Relaxed structures: P42/mnm MgF2(100) on P3121 Te(10-10)

2 cells of MgF2(100) on 1 of Te(10-10), with [010] along [1-210]; the film is strained by −1.7% and −2.6% in the plane and +2.5% along its normal. The learned potential PET-MAD placed the film on the substrate, for up to three pairs of terminations. DFT then relaxed up to 6 Å on each side of the interface, with the rest of the substrate held and the rest of the film rigid, and the same atoms of each slab alone.

The interface (32 F, 16 Mg and 18 Te atoms), relaxed in r2SCAN+rVV10:
66
Lattice="4.4666 0 0 0 5.9503 0 0 0 56" pbc="T T F"
Te 2.749 5.838 6.992
Te 1.069 1.902 7.904
Te 2.817 3.876 9.016
Te 0.573 5.936 10.912
Te 3.282 1.983 11.925
Te 0.592 3.967 12.952
Te 2.826 0 14.768
Te 1.048 1.983 15.794
Te 2.826 3.967 16.82
Te 0.592 0 18.636
Te 3.282 1.983 19.662
Te 0.592 3.967 20.688
Te 2.826 0 22.504
Te 1.048 1.983 23.53
Te 2.8 3.976 24.553
Te 0.514 0.078 26.411
Te 3.237 2.041 27.472
Te 0.494 4.047 28.405
F 2.314 5.793 30.524
F 2.25 2.798 30.609
Mg 3.061 4.302 31.434
Mg 3.032 1.313 31.476
F 4.142 2.804 32.242
F 4.136 5.787 32.256
F 1.858 1.314 33.014
F 1.863 4.304 32.99
Mg 0.868 2.812 33.815
Mg 0.862 5.781 33.827
F 4.362 1.324 34.687
F 4.364 4.294 34.686
F 2.132 2.811 35.325
F 2.131 5.784 35.33
Mg 3.087 1.322 36.196
Mg 3.087 4.297 36.196
F 4.01 2.807 37.09
F 4.01 5.782 37.09
F 1.776 1.323 37.652
F 1.776 4.298 37.652
Mg 0.854 2.812 38.546
Mg 0.854 5.788 38.546
F 4.398 1.327 39.442
F 4.398 4.302 39.442
F 2.165 2.812 40.002
F 2.165 5.787 40.002
Mg 3.087 1.322 40.898
Mg 3.087 4.297 40.898
F 4.01 2.807 41.793
F 4.01 5.782 41.793
F 1.776 1.323 42.355
F 1.776 4.298 42.355
Mg 0.854 2.812 43.249
Mg 0.854 5.788 43.249
F 4.373 1.323 44.128
F 4.373 4.299 44.128
F 2.135 2.811 44.747
F 2.135 5.787 44.747
Mg 3.091 1.324 45.615
Mg 3.091 4.299 45.615
F 4.074 2.811 46.464
F 4.074 5.786 46.464
F 1.892 1.324 47.177
F 1.892 4.299 47.177
Mg 0.805 2.811 47.997
Mg 0.805 5.786 47.997
F 0.154 1.323 48.969
F 0.154 4.298 48.969

The strained slab of P42/mnm MgF2(100) alone (32 F and 16 Mg atoms), relaxed in r2SCAN+rVV10:
48
Lattice="4.4666 0 0 0 5.9503 0 0 0 32" pbc="T T F"
F 2.356 2.811 6.77
F 2.356 5.786 6.77
Mg 3.02 1.324 7.723
Mg 3.02 4.299 7.723
F 4.109 2.811 8.542
F 4.109 5.786 8.542
F 1.825 1.324 9.258
F 1.825 4.299 9.258
Mg 0.842 2.811 10.099
Mg 0.842 5.787 10.099
F 4.352 1.324 10.973
F 4.352 4.299 10.973
F 2.121 2.812 11.595
F 2.12 5.787 11.596
Mg 3.069 1.324 12.473
Mg 3.069 4.3 12.473
F 3.992 2.809 13.367
F 3.992 5.784 13.367
F 1.758 1.325 13.929
F 1.758 4.3 13.929
Mg 0.836 2.815 14.823
Mg 0.836 5.79 14.823
F 4.38 1.329 15.719
F 4.38 4.304 15.719
F 2.146 2.814 16.28
F 2.146 5.789 16.28
Mg 3.069 1.324 17.176
Mg 3.069 4.3 17.176
F 3.992 2.809 18.07
F 3.992 5.784 18.07
F 1.758 1.325 18.632
F 1.758 4.3 18.632
Mg 0.836 2.815 19.526
Mg 0.836 5.79 19.526
F 4.355 1.326 20.405
F 4.355 4.301 20.405
F 2.116 2.814 21.024
F 2.116 5.789 21.024
Mg 3.073 1.326 21.892
Mg 3.073 4.301 21.892
F 4.055 2.813 22.741
F 4.055 5.788 22.741
F 1.874 1.327 23.454
F 1.874 4.302 23.454
Mg 0.787 2.813 24.275
Mg 0.787 5.788 24.275
F 0.136 1.325 25.247
F 0.136 4.3 25.247
